Relaxed structures from a DFT study of tmeda adsorbed on Co(0001)

They can include metastable forms and reference structures, such as a clean host or a free molecule. Learned potentials proposed many of the starting structures, and made any amorphous part.

A slab (C6Co64H16N2, net moment 103.6 μB), relaxed in rev-vdW-DF2 with the first 32 atoms held:
88
Lattice="9.913 0 0 -4.9565 8.5849 0 0 0 22.5" pbc="T T F"
Co 0 1.431 6
Co 2.478 1.431 6
Co 4.957 1.431 6
Co 7.435 1.431 6
Co -1.239 3.577 6
Co 1.239 3.577 6
Co 3.717 3.577 6
Co 6.196 3.577 6
Co -2.478 5.723 6
Co 0 5.723 6
Co 2.478 5.723 6
Co 4.957 5.723 6
Co -3.717 7.87 6
Co -1.239 7.87 6
Co 1.239 7.87 6
Co 3.717 7.87 6
Co 1.239 0.715 8.001
Co 3.717 0.715 8.001
Co 6.196 0.715 8.001
Co 8.674 0.715 8.001
Co 0 2.862 8.001
Co 2.478 2.862 8.001
Co 4.957 2.862 8.001
Co 7.435 2.862 8.001
Co -1.239 5.008 8.001
Co 1.239 5.008 8.001
Co 3.717 5.008 8.001
Co 6.196 5.008 8.001
Co -2.478 7.154 8.001
Co 0 7.154 8.001
Co 2.478 7.154 8.001
Co 4.957 7.154 8.001
Co 0.01 1.425 10.034
Co 2.481 1.42 10.02
Co 7.447 1.427 10.031
Co -1.236 3.574 10.03
Co 3.743 3.562 10.05
Co -2.465 5.718 10.032
Co 4.969 5.724 10.024
Co -3.708 7.863 10.04
Co -1.231 7.856 10.025
Co 1.242 7.867 10.019
Co 3.729 7.865 10.03
Co 4.965 1.452 10.058
Co 1.243 3.594 10.055
Co 6.184 3.561 10.066
Co 0.029 5.702 10.068
Co 2.464 5.706 10.053
Co 3.713 0.688 11.943
Co 2.467 2.833 11.931
Co 3.744 5.032 11.933
Co 2.491 7.179 11.944
Co 1.239 0.706 11.979
Co 6.21 0.712 11.952
Co 8.682 0.714 11.986
Co -0.013 2.845 11.964
Co 7.446 2.857 11.972
Co -1.244 5.001 11.973
Co 6.216 5.021 11.966
Co -2.471 7.147 11.986
Co 0 7.156 11.952
Co 4.966 7.16 11.979
Co 4.94 2.874 12.164
Co 1.265 4.99 12.158
H 2.607 2.623 14.112
H 3.593 5.232 14.113
H 4.166 0.785 14.447
N 4.666 2.848 14.428
N 1.533 5.009 14.427
H 2.035 7.072 14.446
H 5.915 1.145 14.559
H 0.286 6.713 14.556
H 0.64 3.099 14.741
H 5.559 4.759 14.744
C 3.265 3.183 14.812
C 2.934 4.672 14.812
C 4.915 1.464 14.886
H 6.655 3.37 14.859
H -0.457 4.487 14.85
C 1.286 6.393 14.885
C 5.645 3.725 15.106
C 0.552 4.132 15.101
H 3.068 2.767 15.822
H 3.13 5.088 15.823
H 4.85 1.41 15.994
H 1.35 6.448 15.992
H 5.503 3.696 16.206
H 0.689 4.162 16.202

A slab (C6Co64H16N2, net moment 103.7 μB), relaxed in rev-vdW-DF2 with the first 32 atoms held:
88
Lattice="9.913 0 0 -4.9565 8.5849 0 0 0 22.5" pbc="T T F"
Co 0 1.431 6
Co 2.478 1.431 6
Co 4.957 1.431 6
Co 7.435 1.431 6
Co -1.239 3.577 6
Co 1.239 3.577 6
Co 3.717 3.577 6
Co 6.196 3.577 6
Co -2.478 5.723 6
Co 0 5.723 6
Co 2.478 5.723 6
Co 4.957 5.723 6
Co -3.717 7.87 6
Co -1.239 7.87 6
Co 1.239 7.87 6
Co 3.717 7.87 6
Co 1.239 0.715 8.001
Co 3.717 0.715 8.001
Co 6.196 0.715 8.001
Co 8.674 0.715 8.001
Co 0 2.862 8.001
Co 2.478 2.862 8.001
Co 4.957 2.862 8.001
Co 7.435 2.862 8.001
Co -1.239 5.008 8.001
Co 1.239 5.008 8.001
Co 3.717 5.008 8.001
Co 6.196 5.008 8.001
Co -2.478 7.154 8.001
Co 0 7.154 8.001
Co 2.478 7.154 8.001
Co 4.957 7.154 8.001
Co -0.008 1.416 10.049
Co 4.972 1.429 10.02
Co -1.231 3.58 10.022
Co 6.198 3.575 10.025
Co -2.471 5.717 10.04
Co 0.007 5.716 10.035
Co 2.49 5.722 10.031
Co 4.962 5.714 10.031
Co -3.706 7.858 10.025
Co -1.233 7.86 10.029
Co 1.247 7.861 10.032
Co 7.466 1.413 10.061
Co 2.489 1.451 10.052
Co 1.269 3.566 10.058
Co 3.702 3.562 10.066
Co 3.728 7.888 10.067
Co 1.258 0.68 11.933
Co 3.744 0.69 11.944
Co -0.009 2.884 11.932
Co 7.424 2.88 11.945
Co 6.198 0.704 11.954
Co 4.97 2.86 11.954
Co -1.235 5.012 11.981
Co 1.242 5.028 11.967
Co 3.723 5.013 11.972
Co 6.198 5.005 11.984
Co -2.467 7.142 11.981
Co 0.006 7.147 11.985
Co 2.481 7.147 11.972
Co 4.969 7.128 11.968
Co 8.702 0.723 12.165
Co 2.461 2.846 12.158
H 1.502 0.703 14.117
H -0.255 2.868 14.12
N 8.816 0.975 14.434
H 3.877 1.123 14.439
H 7.285 2.445 14.444
N 2.346 2.595 14.433
H 6.716 0.753 14.563
H 4.447 2.815 14.56
C 1.351 1.553 14.817
C -0.102 2.018 14.819
H 1.149 4.329 14.754
H 5.058 7.826 14.751
C 7.495 1.459 14.888
C 3.667 2.109 14.885
H 2.901 4.575 14.862
H 3.306 7.58 14.866
C 2.086 3.882 15.112
C 4.123 8.273 15.113
H 1.612 1.173 15.827
H -0.362 2.395 15.83
H 7.479 1.548 15.995
H 3.685 2.018 15.991
H 2.044 3.745 16.212
H 4.169 8.411 16.213

A slab (C6Co64H16N2, net moment 103.7 μB), relaxed in rev-vdW-DF2 with the first 32 atoms held:
88
Lattice="9.913 0 0 -4.9565 8.5849 0 0 0 22.5" pbc="T T F"
Co 0 1.431 6
Co 2.478 1.431 6
Co 4.957 1.431 6
Co 7.435 1.431 6
Co -1.239 3.577 6
Co 1.239 3.577 6
Co 3.717 3.577 6
Co 6.196 3.577 6
Co -2.478 5.723 6
Co 0 5.723 6
Co 2.478 5.723 6
Co 4.957 5.723 6
Co -3.717 7.87 6
Co -1.239 7.87 6
Co 1.239 7.87 6
Co 3.717 7.87 6
Co 1.239 0.715 8.001
Co 3.717 0.715 8.001
Co 6.196 0.715 8.001
Co 8.674 0.715 8.001
Co 0 2.862 8.001
Co 2.478 2.862 8.001
Co 4.957 2.862 8.001
Co 7.435 2.862 8.001
Co -1.239 5.008 8.001
Co 1.239 5.008 8.001
Co 3.717 5.008 8.001
Co 6.196 5.008 8.001
Co -2.478 7.154 8.001
Co 0 7.154 8.001
Co 2.478 7.154 8.001
Co 4.957 7.154 8.001
Co 0.009 1.428 10.039
Co 2.486 1.423 10.03
Co 4.966 1.428 10.03
Co 7.445 1.425 10.029
Co -1.227 3.571 10.035
Co 1.245 3.572 10.036
Co 3.727 3.571 10.036
Co 6.205 3.573 10.038
Co -2.471 5.717 10.035
Co 2.486 5.715 10.034
Co 4.966 5.719 10.04
Co -3.708 7.867 10.033
Co 3.728 7.866 10.029
Co 0.013 5.74 10.073
Co -1.209 7.85 10.067
Co 1.228 7.852 10.065
Co 1.244 0.708 11.969
Co 3.72 0.728 11.956
Co 6.209 0.73 11.959
Co 8.678 0.709 11.971
Co 0 2.853 11.982
Co 2.492 2.852 11.974
Co 4.966 2.863 11.98
Co 7.436 2.86 11.977
Co -1.255 4.999 11.961
Co 1.257 4.994 11.98
Co 3.738 5.006 11.973
Co 6.199 5.002 11.988
Co -2.491 7.146 11.962
Co 2.506 7.155 11.956
Co 4.963 7.153 11.983
Co 0.005 7.157 12.183
H 1.274 4.816 13.89
H -0.076 2.668 14.279
H 3.748 0.417 14.424
N -0.019 7.248 14.487
H 6.072 0.437 14.609
H 2.496 2.737 14.593
H -2.13 7.475 14.563
H 2.091 7.542 14.624
H -1.006 5.425 14.702
C -1.224 8.005 14.893
C 1.108 5.039 15.001
C 1.157 7.99 14.99
C -0.123 5.917 15.144
H 2.017 5.563 15.326
C -0.1 2.957 15.368
C 2.281 3.061 15.642
H -1.058 3.461 15.554
N 1.028 3.795 15.726
H -0.069 2.026 15.951
H 3.116 3.694 15.976
H -1.25 8.123 15.996
H 1.16 8.011 16.099
H -0.317 6.067 16.227
H 2.231 2.164 16.276

A slab (C6Co64H16N2, net moment 103.7 μB), relaxed in rev-vdW-DF2 with the first 32 atoms held:
88
Lattice="9.913 0 0 -4.9565 8.5849 0 0 0 22.5" pbc="T T F"
Co 0 1.431 6
Co 2.478 1.431 6
Co 4.957 1.431 6
Co 7.435 1.431 6
Co -1.239 3.577 6
Co 1.239 3.577 6
Co 3.717 3.577 6
Co 6.196 3.577 6
Co -2.478 5.723 6
Co 0 5.723 6
Co 2.478 5.723 6
Co 4.957 5.723 6
Co -3.717 7.87 6
Co -1.239 7.87 6
Co 1.239 7.87 6
Co 3.717 7.87 6
Co 1.239 0.715 8.001
Co 3.717 0.715 8.001
Co 6.196 0.715 8.001
Co 8.674 0.715 8.001
Co 0 2.862 8.001
Co 2.478 2.862 8.001
Co 4.957 2.862 8.001
Co 7.435 2.862 8.001
Co -1.239 5.008 8.001
Co 1.239 5.008 8.001
Co 3.717 5.008 8.001
Co 6.196 5.008 8.001
Co -2.478 7.154 8.001
Co 0 7.154 8.001
Co 2.478 7.154 8.001
Co 4.957 7.154 8.001
Co 2.488 1.435 10.007
Co -1.236 3.565 10.032
Co 1.247 3.576 10.029
Co 3.726 3.576 10.027
Co 6.209 3.566 10.033
Co -2.47 5.712 10.03
Co 0.009 5.714 10.03
Co 2.487 5.724 10.03
Co 4.963 5.713 10.029
Co -3.708 7.86 10.015
Co -1.23 7.861 10.017
Co -0.016 1.42 10.055
Co 4.993 1.419 10.057
Co 7.442 1.391 10.131
Co 1.248 7.886 10.068
Co 3.726 7.889 10.069
Co 1.275 0.71 11.924
Co 3.694 0.707 11.925
Co 4.976 7.124 11.949
Co 0.017 2.886 11.955
Co 2.481 2.868 11.952
Co 4.957 2.886 11.95
Co 7.438 2.871 11.979
Co -1.237 4.999 11.979
Co 1.251 5.015 11.979
Co 3.717 5.012 11.979
Co 6.206 5.002 11.98
Co -2.469 7.138 11.953
Co -0.011 7.125 11.955
Co 2.487 7.149 11.971
Co 6.138 0.701 12.188
Co 8.741 0.725 12.186
H 1.326 0.04 14.296
H 3.643 1.399 14.293
H 4.866 2.695 14.429
H 5.061 7.328 14.439
N 5.644 0.718 14.493
N 9.236 0.719 14.493
H 0.727 2.287 14.558
H -0.715 7.734 14.556
H 7.121 2.155 14.712
H 2.803 7.867 14.713
C 4.579 1.694 14.793
H -0.946 2.822 14.765
H 0.957 7.202 14.78
C -4.567 8.331 14.797
C -0.236 2.026 15.022
C 0.244 7.999 15.027
C 8.028 0.234 15.195
C 6.852 1.204 15.195
H 4.403 1.746 15.889
H -4.39 8.285 15.893
H -0.11 1.977 16.124
H 0.109 8.055 16.127
H 8.307 0.005 16.246
H 6.573 1.434 16.245
